Relaxed structures from a DFT study of HBr adsorbed on aminated monoclinic HfO2(001), with 3.8 bridging NH2 and 3.8 bridging OH per nm²

They can include metastable forms and reference structures, such as a clean host or a free molecule. Learned potentials proposed many of the starting structures, and made any amorphous part.

A slab (BrH25Hf32N8O64), relaxed in r2SCAN+rVV10 with the first 40 atoms held:
130
Lattice="10.179 0 0 0 10.3684 0 0 0 29" pbc="T T F"
H 4.284 1.05 5.001
H 9.373 1.047 5
H 4.287 6.232 5
H 9.374 6.232 5.001
H 3.098 2.048 5.49
H 8.188 2.046 5.488
H 3.101 7.231 5.486
H 8.187 7.23 5.488
N 3.767 1.36 5.815
N 8.857 1.359 5.814
N 3.769 6.543 5.813
N 8.856 6.543 5.814
O 4.429 3.962 6.258
O 9.518 3.962 6.258
O 4.428 9.146 6.258
O 9.518 9.146 6.258
H 0.518 0.019 6.366
H 5.608 0.019 6.365
H 0.519 5.203 6.365
H 5.607 5.203 6.369
O 1.145 0.739 6.639
O 6.234 0.739 6.64
O 1.146 5.925 6.638
O 6.234 5.923 6.642
Hf 2.993 4.974 7.156
Hf 8.082 4.974 7.157
Hf 2.992 10.159 7.157
Hf 8.082 10.158 7.157
Hf 5.071 2.413 7.383
Hf 10.161 2.412 7.382
Hf 5.071 7.597 7.383
Hf 10.16 7.596 7.383
O 1.775 3.385 7.637
O 6.864 3.384 7.637
O 1.775 8.568 7.637
O 6.864 8.569 7.637
O 3.574 1.24 8.471
O 8.664 1.239 8.471
O 3.574 6.424 8.47
O 8.663 6.423 8.471
O 4.04 3.9 8.777
O 9.126 3.895 8.779
O 4.038 9.08 8.771
O 9.128 9.079 8.771
O 0.787 1.686 9.315
O 5.871 1.693 9.328
O 0.785 6.867 9.321
O 5.87 6.875 9.335
Hf 2.463 2.777 9.654
Hf 7.549 2.782 9.665
Hf 2.464 7.956 9.654
Hf 7.555 7.96 9.657
Hf 4.7 0.219 10.102
Hf 9.783 0.229 10.103
Hf 4.706 5.403 10.122
Hf 9.785 5.407 10.111
O 1.314 4.294 10.375
O 6.415 4.305 10.382
O 1.312 9.477 10.363
O 6.411 9.483 10.362
O 3.132 1.333 11.036
O 8.213 1.336 11.048
O 3.127 6.517 11.062
O 8.214 6.517 11.057
O 3.622 3.84 11.333
O 8.717 3.849 11.35
O 3.618 9.022 11.324
O 8.713 9.024 11.325
O 0.352 0.897 11.981
O 5.43 0.861 12.006
O 5.425 6.043 12.038
O 0.355 6.074 11.994
Hf 2.056 10.149 12.244
Hf 2.048 4.95 12.27
Hf 7.165 4.954 12.305
Hf 7.146 10.13 12.264
Hf 4.31 2.4 12.709
Hf 9.373 2.401 12.734
Hf 4.27 7.578 12.725
Hf 9.362 7.572 12.72
O 0.891 3.479 13.046
O 6.007 3.454 13.023
O 0.868 8.69 13.045
O 5.957 8.653 13.025
O 2.726 1.275 13.59
O 7.791 1.278 13.608
O 7.805 6.473 13.638
O 2.675 6.452 13.66
O 3.206 3.925 13.893
O 3.167 9.129 13.885
O 8.26 9.12 13.884
O 8.299 3.963 13.959
O 10.088 1.728 14.685
O 4.967 1.821 14.746
O 4.907 7.013 14.748
O 10.074 6.984 14.707
Hf 1.633 8.01 14.941
Hf 1.683 2.721 14.958
Hf 6.787 2.757 14.991
Hf 6.735 7.941 14.975
Hf 3.761 0.216 15.211
Hf 8.825 0.19 15.22
Hf 3.78 5.344 15.204
Hf 8.832 5.442 15.368
O 5.594 4.459 15.625
O 0.451 4.253 15.671
O 0.52 9.639 15.702
O 5.605 9.642 15.695
H 6.221 5.205 15.912
H 1.14 10.359 15.996
H 6.234 10.353 15.995
O 2.328 1.22 16.131
O 7.412 1.21 16.136
O 7.241 6.373 16.109
O 2.377 6.453 16.205
N 2.969 9.014 16.531
N 8.064 8.96 16.528
N 2.978 3.836 16.57
N 7.967 3.811 16.6
H 0.689 4.589 16.55
H 3.653 8.334 16.841
H 3.648 3.137 16.872
H 8.735 8.273 16.868
H 8.63 3.143 16.976
H 1.825 6.328 17.007
H 7.549 9.261 17.348
H 2.478 4.101 17.413
H 7.446 4.164 17.395
H 2.466 9.32 17.357
Br 9.997 6.229 17.945

A slab (BrH25Hf32N8O64), relaxed in r2SCAN+rVV10 with the first 40 atoms held:
130
Lattice="10.179 0 0 0 10.3684 0 0 0 29" pbc="T T F"
H 4.284 1.05 5.001
H 9.373 1.047 5
H 4.287 6.232 5
H 9.374 6.232 5.001
H 3.098 2.048 5.49
H 8.188 2.046 5.488
H 3.101 7.231 5.486
H 8.187 7.23 5.488
N 3.767 1.36 5.815
N 8.857 1.359 5.814
N 3.769 6.543 5.813
N 8.856 6.543 5.814
O 4.429 3.962 6.258
O 9.518 3.962 6.258
O 4.428 9.146 6.258
O 9.518 9.146 6.258
H 0.518 0.019 6.366
H 5.608 0.019 6.365
H 0.519 5.203 6.365
H 5.607 5.203 6.369
O 1.145 0.739 6.639
O 6.234 0.739 6.64
O 1.146 5.925 6.638
O 6.234 5.923 6.642
Hf 2.993 4.974 7.156
Hf 8.082 4.974 7.157
Hf 2.992 10.159 7.157
Hf 8.082 10.158 7.157
Hf 5.071 2.413 7.383
Hf 10.161 2.412 7.382
Hf 5.071 7.597 7.383
Hf 10.16 7.596 7.383
O 1.775 3.385 7.637
O 6.864 3.384 7.637
O 1.775 8.568 7.637
O 6.864 8.569 7.637
O 3.574 1.24 8.471
O 8.664 1.239 8.471
O 3.574 6.424 8.47
O 8.663 6.423 8.471
O 4.038 3.897 8.774
O 9.128 3.897 8.774
O 4.037 9.082 8.776
O 9.129 9.081 8.774
O 0.784 1.688 9.327
O 5.87 1.692 9.329
O 0.782 6.873 9.327
O 5.87 6.877 9.33
Hf 2.464 2.776 9.657
Hf 7.554 2.775 9.656
Hf 2.462 7.961 9.657
Hf 7.554 7.961 9.656
Hf 4.698 0.223 10.11
Hf 9.789 0.222 10.111
Hf 4.697 5.407 10.109
Hf 9.786 5.407 10.109
O 1.318 4.296 10.37
O 6.411 4.301 10.365
O 1.32 9.482 10.374
O 6.414 9.49 10.362
O 8.218 1.332 11.048
O 3.127 6.518 11.046
O 8.217 6.517 11.045
O 3.127 1.333 11.05
O 3.623 3.839 11.329
O 8.713 3.838 11.331
O 3.625 9.026 11.334
O 8.717 9.023 11.329
O 0.342 0.871 12.018
O 5.428 0.865 12.015
O 5.424 6.047 12.015
O 0.342 6.055 12.011
Hf 2.057 4.948 12.267
Hf 7.144 4.948 12.265
Hf 2.061 10.136 12.276
Hf 7.146 10.131 12.266
Hf 4.286 2.399 12.721
Hf 9.374 2.4 12.722
Hf 4.288 7.587 12.719
Hf 9.382 7.586 12.719
O 0.886 3.472 13.039
O 5.983 3.464 13.029
O 5.997 8.629 13.008
O 0.898 8.652 13.037
O 2.707 1.28 13.623
O 7.794 1.275 13.614
O 2.706 6.464 13.61
O 7.806 6.458 13.607
O 3.185 3.94 13.896
O 8.273 3.938 13.901
O 3.196 9.133 13.914
O 8.282 9.123 13.898
O 4.959 1.822 14.742
O 4.966 6.996 14.744
O 10.041 1.819 14.757
O 10.054 6.999 14.752
Hf 1.672 2.76 14.987
Hf 6.764 2.758 14.982
Hf 1.681 7.946 14.986
Hf 6.775 7.928 14.969
Hf 8.837 0.209 15.228
Hf 3.749 5.4 15.218
Hf 8.843 5.393 15.226
Hf 3.751 0.228 15.253
O 5.623 9.619 15.624
O 0.523 4.453 15.704
O 5.612 4.452 15.684
O 0.519 9.634 15.694
H 6.237 10.332 15.939
H 1.147 5.172 15.99
H 6.234 5.169 15.98
H 1.141 10.361 15.977
O 2.279 1.221 16.146
O 7.394 1.218 16.144
O 2.318 6.412 16.138
O 7.407 6.401 16.136
N 2.982 3.824 16.546
N 8.067 3.816 16.557
N 2.983 9.007 16.567
N 8.062 9.002 16.555
H 8.73 3.122 16.88
H 3.672 3.151 16.859
H 3.649 8.313 16.886
H 8.721 8.306 16.885
H 2.474 4.129 17.368
H 7.545 4.123 17.37
H 2.45 9.293 17.38
H 7.527 9.299 17.363
Br 5.096 1.285 18.229
H 3.773 1.282 18.761

A slab (BrH25Hf32N8O64), relaxed in r2SCAN+rVV10 with the first 40 atoms held:
130
Lattice="10.179 0 0 0 10.3684 0 0 0 29" pbc="T T F"
H 4.284 1.05 5.001
H 9.373 1.047 5
H 4.287 6.232 5
H 9.374 6.232 5.001
H 3.098 2.048 5.49
H 8.188 2.046 5.488
H 3.101 7.231 5.486
H 8.187 7.23 5.488
N 3.767 1.36 5.815
N 8.857 1.359 5.814
N 3.769 6.543 5.813
N 8.856 6.543 5.814
O 4.429 3.962 6.258
O 9.518 3.962 6.258
O 4.428 9.146 6.258
O 9.518 9.146 6.258
H 0.518 0.019 6.366
H 5.608 0.019 6.365
H 0.519 5.203 6.365
H 5.607 5.203 6.369
O 1.145 0.739 6.639
O 6.234 0.739 6.64
O 1.146 5.925 6.638
O 6.234 5.923 6.642
Hf 2.993 4.974 7.156
Hf 8.082 4.974 7.157
Hf 2.992 10.159 7.157
Hf 8.082 10.158 7.157
Hf 5.071 2.413 7.383
Hf 10.161 2.412 7.382
Hf 5.071 7.597 7.383
Hf 10.16 7.596 7.383
O 1.775 3.385 7.637
O 6.864 3.384 7.637
O 1.775 8.568 7.637
O 6.864 8.569 7.637
O 3.574 1.24 8.471
O 8.664 1.239 8.471
O 3.574 6.424 8.47
O 8.663 6.423 8.471
O 4.038 3.896 8.771
O 9.128 3.895 8.771
O 4.04 9.084 8.777
O 9.126 9.08 8.779
O 0.786 1.683 9.321
O 5.871 1.691 9.334
O 0.786 6.871 9.316
O 5.871 6.878 9.329
Hf 2.464 2.773 9.654
Hf 7.555 2.776 9.656
Hf 2.463 7.962 9.653
Hf 7.549 7.966 9.665
Hf 4.707 0.219 10.121
Hf 9.786 0.224 10.111
Hf 4.7 5.404 10.102
Hf 9.782 5.413 10.104
O 1.313 4.294 10.363
O 6.411 4.3 10.362
O 1.315 9.479 10.374
O 6.416 9.489 10.382
O 3.132 6.518 11.035
O 8.213 6.521 11.048
O 3.128 1.334 11.063
O 8.215 1.334 11.057
O 3.618 3.838 11.324
O 8.713 3.841 11.325
O 3.623 9.025 11.332
O 8.717 9.034 11.349
O 0.355 0.891 11.994
O 5.425 0.86 12.038
O 5.43 6.046 12.006
O 0.352 6.082 11.982
Hf 2.057 4.966 12.244
Hf 7.146 4.946 12.263
Hf 2.049 10.135 12.27
Hf 7.165 10.14 12.305
Hf 4.271 2.394 12.725
Hf 9.362 2.388 12.72
Hf 4.31 7.585 12.709
Hf 9.373 7.587 12.734
O 0.869 3.506 13.044
O 5.958 3.47 13.025
O 6.007 8.64 13.023
O 0.891 8.665 13.045
O 7.805 1.29 13.638
O 2.726 6.46 13.59
O 7.79 6.464 13.608
O 2.675 1.269 13.66
O 3.168 3.946 13.885
O 8.261 3.937 13.884
O 3.207 9.111 13.893
O 8.299 9.149 13.959
O 4.909 1.829 14.747
O 10.075 1.802 14.707
O 10.086 6.915 14.686
O 4.967 7.008 14.746
Hf 1.634 2.827 14.94
Hf 6.736 2.759 14.976
Hf 1.683 7.907 14.957
Hf 6.787 7.942 14.991
Hf 3.781 0.161 15.204
Hf 3.761 5.402 15.211
Hf 8.825 5.377 15.22
Hf 8.833 0.26 15.367
O 5.594 9.644 15.627
O 0.52 4.457 15.698
O 5.605 4.46 15.695
O 0.452 9.442 15.669
H 6.221 0.022 15.914
H 1.14 5.178 15.993
H 6.234 5.17 15.994
O 7.244 1.191 16.11
O 2.328 6.406 16.13
O 7.411 6.396 16.136
O 2.379 1.272 16.204
N 2.967 3.833 16.532
N 8.064 3.78 16.529
H 0.692 9.78 16.548
N 2.978 9.022 16.57
N 7.969 8.997 16.599
H 3.652 3.155 16.845
H 8.734 3.093 16.871
H 3.649 8.322 16.87
H 1.829 1.15 17.009
H 8.633 8.33 16.975
H 7.548 4.082 17.348
H 2.462 4.139 17.356
H 2.477 9.285 17.412
H 7.449 9.35 17.394
Br 10.003 1.048 17.947

A slab (BrH25Hf32N8O64), relaxed in r2SCAN+rVV10 with the first 40 atoms held:
130
Lattice="10.179 0 0 0 10.3684 0 0 0 29" pbc="T T F"
H 4.284 1.05 5.001
H 9.373 1.047 5
H 4.287 6.232 5
H 9.374 6.232 5.001
H 3.098 2.048 5.49
H 8.188 2.046 5.488
H 3.101 7.231 5.486
H 8.187 7.23 5.488
N 3.767 1.36 5.815
N 8.857 1.359 5.814
N 3.769 6.543 5.813
N 8.856 6.543 5.814
O 4.429 3.962 6.258
O 9.518 3.962 6.258
O 4.428 9.146 6.258
O 9.518 9.146 6.258
H 0.518 0.019 6.366
H 5.608 0.019 6.365
H 0.519 5.203 6.365
H 5.607 5.203 6.369
O 1.145 0.739 6.639
O 6.234 0.739 6.64
O 1.146 5.925 6.638
O 6.234 5.923 6.642
Hf 2.993 4.974 7.156
Hf 8.082 4.974 7.157
Hf 2.992 10.159 7.157
Hf 8.082 10.158 7.157
Hf 5.071 2.413 7.383
Hf 10.161 2.412 7.382
Hf 5.071 7.597 7.383
Hf 10.16 7.596 7.383
O 1.775 3.385 7.637
O 6.864 3.384 7.637
O 1.775 8.568 7.637
O 6.864 8.569 7.637
O 3.574 1.24 8.471
O 8.664 1.239 8.471
O 3.574 6.424 8.47
O 8.663 6.423 8.471
O 4.038 3.896 8.77
O 9.129 3.895 8.771
O 4.035 9.083 8.779
O 9.133 9.081 8.771
O 0.788 1.686 9.326
O 5.864 1.696 9.335
O 0.782 6.874 9.323
O 5.87 6.881 9.331
Hf 2.468 2.775 9.659
Hf 7.554 2.773 9.652
Hf 2.458 7.966 9.659
Hf 7.555 7.963 9.655
Hf 4.694 0.223 10.116
Hf 9.799 0.218 10.113
Hf 4.7 5.405 10.104
Hf 9.782 5.408 10.104
O 6.415 9.499 10.349
O 1.317 4.296 10.359
O 6.414 4.305 10.355
O 1.326 9.483 10.389
O 8.224 1.331 11.043
O 3.127 6.52 11.04
O 8.216 6.517 11.043
O 3.116 1.334 11.082
O 3.624 3.833 11.318
O 8.709 3.839 11.325
O 3.622 9.03 11.344
O 8.721 9.023 11.321
O 0.351 0.876 12.02
O 5.42 0.853 12.02
O 5.414 6.034 12.014
O 0.351 6.063 11.992
Hf 2.068 4.966 12.239
Hf 7.135 4.941 12.262
Hf 2.071 10.142 12.308
Hf 7.144 10.121 12.259
Hf 4.285 2.389 12.737
Hf 9.35 2.388 12.706
Hf 4.292 7.593 12.72
Hf 9.387 7.582 12.712
O 0.864 3.499 13.029
O 5.974 3.457 13.017
O 6.015 8.599 12.973
O 0.912 8.65 13.037
O 7.786 1.264 13.595
O 7.809 6.445 13.598
O 2.71 6.467 13.6
O 2.681 1.276 13.726
O 8.264 3.922 13.903
O 3.17 3.954 13.862
O 3.234 9.145 13.944
O 8.286 9.107 13.877
O 4.948 1.832 14.72
O 10.05 1.806 14.718
O 4.968 6.994 14.739
O 10.057 6.981 14.729
Hf 1.619 2.831 14.913
Hf 6.79 7.907 14.948
Hf 6.762 2.753 15.006
Hf 1.686 7.929 14.978
Hf 8.829 0.198 15.206
Hf 3.754 5.392 15.203
Hf 8.836 5.385 15.222
Hf 3.814 0.224 15.338
O 5.653 9.627 15.515
O 0.526 4.469 15.692
O 5.609 4.456 15.679
O 0.482 9.575 15.685
H 1.157 5.192 15.982
H 6.23 5.168 15.987
H 6.212 10.299 15.978
O 7.449 1.238 16.118
O 2.31 6.375 16.122
O 7.409 6.396 16.129
H 1.067 10.268 16.064
O 2.099 1.21 16.232
N 2.97 3.769 16.486
N 8.024 9.002 16.539
N 8.067 3.826 16.566
N 2.937 8.964 16.551
H 3.707 3.143 16.815
H 3.649 8.298 16.834
H 8.705 3.113 16.898
H 8.68 8.32 16.901
H 2.422 1.409 17.13
H 2.489 4.089 17.32
H 7.487 9.334 17.334
H 7.539 4.133 17.375
H 2.484 9.234 17.417
Br 4.612 1.088 17.914

A slab (BrH25Hf32N8O64), relaxed in r2SCAN+rVV10 with the first 40 atoms held:
130
Lattice="10.179 0 0 0 10.3684 0 0 0 29" pbc="T T F"
H 4.284 1.05 5.001
H 9.373 1.047 5
H 4.287 6.232 5
H 9.374 6.232 5.001
H 3.098 2.048 5.49
H 8.188 2.046 5.488
H 3.101 7.231 5.486
H 8.187 7.23 5.488
N 3.767 1.36 5.815
N 8.857 1.359 5.814
N 3.769 6.543 5.813
N 8.856 6.543 5.814
O 4.429 3.962 6.258
O 9.518 3.962 6.258
O 4.428 9.146 6.258
O 9.518 9.146 6.258
H 0.518 0.019 6.366
H 5.608 0.019 6.365
H 0.519 5.203 6.365
H 5.607 5.203 6.369
O 1.145 0.739 6.639
O 6.234 0.739 6.64
O 1.146 5.925 6.638
O 6.234 5.923 6.642
Hf 2.993 4.974 7.156
Hf 8.082 4.974 7.157
Hf 2.992 10.159 7.157
Hf 8.082 10.158 7.157
Hf 5.071 2.413 7.383
Hf 10.161 2.412 7.382
Hf 5.071 7.597 7.383
Hf 10.16 7.596 7.383
O 1.775 3.385 7.637
O 6.864 3.384 7.637
O 1.775 8.568 7.637
O 6.864 8.569 7.637
O 3.574 1.24 8.471
O 8.664 1.239 8.471
O 3.574 6.424 8.47
O 8.663 6.423 8.471
O 4.039 3.897 8.774
O 9.128 3.897 8.774
O 4.04 9.082 8.774
O 9.127 9.081 8.775
O 0.781 1.692 9.328
O 5.873 1.689 9.328
O 0.781 6.875 9.329
O 5.872 6.874 9.328
Hf 2.465 2.775 9.656
Hf 7.554 2.776 9.657
Hf 2.464 7.961 9.656
Hf 7.552 7.961 9.658
Hf 4.7 0.222 10.111
Hf 9.788 0.223 10.11
Hf 4.697 5.407 10.109
Hf 9.786 5.407 10.109
O 1.321 4.3 10.366
O 6.407 4.297 10.37
O 1.323 9.489 10.362
O 6.41 9.483 10.374
O 3.129 1.333 11.048
O 3.128 6.517 11.045
O 8.217 6.519 11.046
O 8.216 1.333 11.05
O 3.624 3.839 11.331
O 8.713 3.839 11.329
O 3.627 9.023 11.329
O 8.714 9.026 11.334
O 0.339 0.866 12.014
O 5.431 0.871 12.018
O 0.336 6.048 12.014
O 5.431 6.055 12.011
Hf 2.055 4.948 12.266
Hf 7.146 4.949 12.267
Hf 2.057 10.132 12.266
Hf 7.15 10.137 12.276
Hf 4.284 2.4 12.723
Hf 9.376 2.4 12.721
Hf 4.292 7.587 12.719
Hf 9.377 7.588 12.719
O 0.893 3.465 13.03
O 5.975 3.472 13.039
O 0.907 8.631 13.009
O 5.987 8.652 13.036
O 2.704 1.275 13.615
O 7.797 1.281 13.623
O 2.716 6.458 13.607
O 7.796 6.465 13.61
O 3.184 3.937 13.902
O 8.274 3.941 13.896
O 3.192 9.123 13.898
O 8.285 9.134 13.914
O 10.048 1.822 14.742
O 10.055 6.997 14.744
O 4.953 1.819 14.756
O 4.964 6.999 14.752
Hf 1.675 2.758 14.984
Hf 6.761 2.76 14.987
Hf 1.685 7.929 14.97
Hf 6.77 7.946 14.986
Hf 3.747 0.21 15.228
Hf 3.753 5.393 15.226
Hf 8.838 5.4 15.218
Hf 8.841 0.228 15.253
O 0.533 9.62 15.628
O 0.522 4.452 15.684
O 5.612 4.453 15.703
O 5.608 9.635 15.694
H 1.145 10.332 15.947
H 1.144 5.17 15.98
H 6.236 5.172 15.99
H 6.23 10.361 15.978
O 2.308 1.22 16.145
O 7.369 1.222 16.147
O 2.317 6.402 16.136
O 7.407 6.412 16.137
N 8.071 3.824 16.545
N 2.977 3.818 16.558
N 2.975 9.001 16.555
N 8.071 9.005 16.567
H 3.64 3.124 16.883
H 8.764 3.153 16.856
H 3.636 8.306 16.88
H 8.738 8.311 16.884
H 2.455 4.127 17.371
H 7.564 4.128 17.368
H 2.442 9.294 17.365
H 7.537 9.287 17.38
Br 10.142 1.279 18.24
H 8.787 1.277 18.681

A slab (BrH25Hf32N8O64), relaxed in r2SCAN+rVV10 with the first 40 atoms held:
130
Lattice="10.179 0 0 0 10.3684 0 0 0 29" pbc="T T F"
H 4.284 1.05 5.001
H 9.373 1.047 5
H 4.287 6.232 5
H 9.374 6.232 5.001
H 3.098 2.048 5.49
H 8.188 2.046 5.488
H 3.101 7.231 5.486
H 8.187 7.23 5.488
N 3.767 1.36 5.815
N 8.857 1.359 5.814
N 3.769 6.543 5.813
N 8.856 6.543 5.814
O 4.429 3.962 6.258
O 9.518 3.962 6.258
O 4.428 9.146 6.258
O 9.518 9.146 6.258
H 0.518 0.019 6.366
H 5.608 0.019 6.365
H 0.519 5.203 6.365
H 5.607 5.203 6.369
O 1.145 0.739 6.639
O 6.234 0.739 6.64
O 1.146 5.925 6.638
O 6.234 5.923 6.642
Hf 2.993 4.974 7.156
Hf 8.082 4.974 7.157
Hf 2.992 10.159 7.157
Hf 8.082 10.158 7.157
Hf 5.071 2.413 7.383
Hf 10.161 2.412 7.382
Hf 5.071 7.597 7.383
Hf 10.16 7.596 7.383
O 1.775 3.385 7.637
O 6.864 3.384 7.637
O 1.775 8.568 7.637
O 6.864 8.569 7.637
O 3.574 1.24 8.471
O 8.664 1.239 8.471
O 3.574 6.424 8.47
O 8.663 6.423 8.471
O 4.044 3.898 8.771
O 9.125 3.898 8.779
O 4.039 9.08 8.771
O 9.128 9.079 8.77
O 0.782 1.695 9.329
O 5.871 1.691 9.324
O 0.775 6.879 9.334
O 5.877 6.871 9.328
Hf 2.466 2.778 9.654
Hf 7.548 2.781 9.659
Hf 2.464 7.957 9.651
Hf 7.558 7.959 9.659
Hf 4.693 0.224 10.104
Hf 9.79 0.22 10.104
Hf 4.71 5.402 10.113
Hf 9.784 5.406 10.116
O 1.325 4.313 10.349
O 6.416 4.3 10.389
O 1.325 9.489 10.356
O 6.407 9.481 10.359
O 3.127 1.333 11.043
O 8.217 1.336 11.04
O 3.135 6.515 11.043
O 8.206 6.518 11.083
O 3.632 3.838 11.32
O 8.712 3.846 11.344
O 3.62 9.023 11.325
O 8.714 9.017 11.318
O 0.326 0.851 12.013
O 5.44 0.878 11.993
O 0.332 6.037 12.019
O 5.441 6.059 12.021
Hf 7.158 10.15 12.239
Hf 2.055 4.936 12.259
Hf 7.161 4.957 12.308
Hf 2.047 10.125 12.262
Hf 4.298 2.398 12.712
Hf 9.382 2.408 12.72
Hf 4.261 7.572 12.706
Hf 9.375 7.572 12.737
O 0.926 3.415 12.975
O 6.003 3.465 13.037
O 0.885 8.641 13.018
O 5.954 8.682 13.028
O 2.721 1.26 13.598
O 7.801 1.282 13.601
O 2.698 6.448 13.595
O 7.772 6.46 13.726
O 3.197 3.923 13.877
O 8.325 3.96 13.944
O 3.175 9.105 13.903
O 8.26 9.137 13.862
O 4.968 1.797 14.73
O 10.059 1.808 14.738
O 4.962 6.99 14.718
O 10.039 7.014 14.72
Hf 1.702 2.721 14.948
Hf 6.709 8.014 14.912
Hf 6.777 2.744 14.978
Hf 1.674 7.936 15.006
Hf 3.748 0.2 15.222
Hf 8.845 0.206 15.204
Hf 3.741 5.381 15.205
Hf 8.904 5.407 15.338
O 0.565 4.441 15.519
O 5.574 4.391 15.684
O 0.521 9.639 15.68
O 5.617 9.652 15.691
H 6.249 0.007 15.98
H 1.123 5.112 15.981
H 1.142 10.351 15.987
O 2.32 1.209 16.129
O 7.4 1.189 16.122
H 6.159 5.083 16.065
O 2.362 6.422 16.118
O 7.191 6.393 16.232
N 2.939 3.816 16.538
N 8.062 8.952 16.486
N 8.028 3.777 16.551
N 2.981 9.009 16.566
H 8.742 3.112 16.832
H 8.8 8.326 16.812
H 3.596 3.133 16.897
H 3.619 8.296 16.896
H 7.511 6.595 17.13
H 2.403 4.144 17.335
H 7.582 9.271 17.321
H 7.574 4.044 17.418
H 2.453 9.314 17.376
Br 9.707 6.271 17.914

A slab (BrH25Hf32N8O64), relaxed in r2SCAN+rVV10 with the first 40 atoms held:
130
Lattice="10.179 0 0 0 10.3684 0 0 0 29" pbc="T T F"
H 4.284 1.05 5.001
H 9.373 1.047 5
H 4.287 6.232 5
H 9.374 6.232 5.001
H 3.098 2.048 5.49
H 8.188 2.046 5.488
H 3.101 7.231 5.486
H 8.187 7.23 5.488
N 3.767 1.36 5.815
N 8.857 1.359 5.814
N 3.769 6.543 5.813
N 8.856 6.543 5.814
O 4.429 3.962 6.258
O 9.518 3.962 6.258
O 4.428 9.146 6.258
O 9.518 9.146 6.258
H 0.518 0.019 6.366
H 5.608 0.019 6.365
H 0.519 5.203 6.365
H 5.607 5.203 6.369
O 1.145 0.739 6.639
O 6.234 0.739 6.64
O 1.146 5.925 6.638
O 6.234 5.923 6.642
Hf 2.993 4.974 7.156
Hf 8.082 4.974 7.157
Hf 2.992 10.159 7.157
Hf 8.082 10.158 7.157
Hf 5.071 2.413 7.383
Hf 10.161 2.412 7.382
Hf 5.071 7.597 7.383
Hf 10.16 7.596 7.383
O 1.775 3.385 7.637
O 6.864 3.384 7.637
O 1.775 8.568 7.637
O 6.864 8.569 7.637
O 3.574 1.24 8.471
O 8.664 1.239 8.471
O 3.574 6.424 8.47
O 8.663 6.423 8.471
O 4.039 3.896 8.77
O 9.128 3.895 8.771
O 4.036 9.081 8.779
O 9.13 9.083 8.777
O 0.782 1.69 9.333
O 5.875 1.684 9.322
O 0.781 6.877 9.328
O 5.875 6.872 9.317
Hf 2.466 2.776 9.656
Hf 7.554 2.772 9.654
Hf 2.46 7.966 9.663
Hf 7.553 7.962 9.654
Hf 4.696 0.224 10.11
Hf 9.796 0.219 10.121
Hf 4.693 5.413 10.103
Hf 9.789 5.403 10.102
O 1.321 4.299 10.362
O 6.403 4.294 10.361
O 1.326 9.489 10.381
O 6.405 9.48 10.374
O 3.123 6.52 11.047
O 8.222 6.517 11.036
O 3.125 1.333 11.056
O 8.217 1.333 11.062
O 3.624 3.84 11.324
O 8.708 3.838 11.324
O 3.627 9.034 11.349
O 8.712 9.024 11.332
O 0.336 0.859 12.037
O 5.444 0.889 11.995
O 0.34 6.046 12.005
O 5.441 6.08 11.982
Hf 7.146 4.965 12.243
Hf 2.057 4.946 12.263
Hf 2.076 10.139 12.304
Hf 7.138 10.134 12.27
Hf 4.273 2.388 12.719
Hf 9.36 2.394 12.724
Hf 4.284 7.586 12.733
Hf 9.4 7.584 12.708
O 0.868 3.469 13.025
O 5.959 3.505 13.043
O 0.917 8.639 13.023
O 5.982 8.662 13.043
O 2.716 1.29 13.637
O 2.701 6.463 13.607
O 7.816 6.459 13.59
O 7.765 1.268 13.66
O 3.171 3.937 13.883
O 8.257 3.945 13.884
O 8.296 9.11 13.893
O 3.21 9.148 13.957
O 4.984 1.803 14.707
O 9.998 1.828 14.747
O 4.997 6.915 14.686
O 10.057 7.006 14.745
Hf 6.724 2.826 14.94
Hf 1.646 2.758 14.975
Hf 1.698 7.941 14.99
Hf 6.773 7.906 14.956
Hf 8.87 0.16 15.204
Hf 3.736 5.375 15.219
Hf 8.851 5.401 15.21
Hf 3.743 0.259 15.364
O 0.505 9.643 15.627
O 0.516 4.458 15.694
O 5.611 4.456 15.699
O 5.544 9.445 15.663
H 1.132 0.021 15.915
H 1.145 5.169 15.993
H 6.23 5.176 15.994
O 2.153 1.189 16.109
O 2.322 6.394 16.135
O 7.418 6.405 16.13
O 7.468 1.271 16.204
N 2.975 3.777 16.527
N 8.058 3.832 16.531
H 5.783 9.782 16.542
N 2.882 8.995 16.596
N 8.065 9.022 16.571
H 8.743 3.153 16.841
H 3.645 3.091 16.869
H 8.735 8.322 16.873
H 6.918 1.149 17.008
H 3.547 8.327 16.969
H 2.459 4.079 17.347
H 7.555 4.136 17.357
H 2.364 9.346 17.394
H 7.564 9.287 17.413
Br 4.913 1.045 17.947
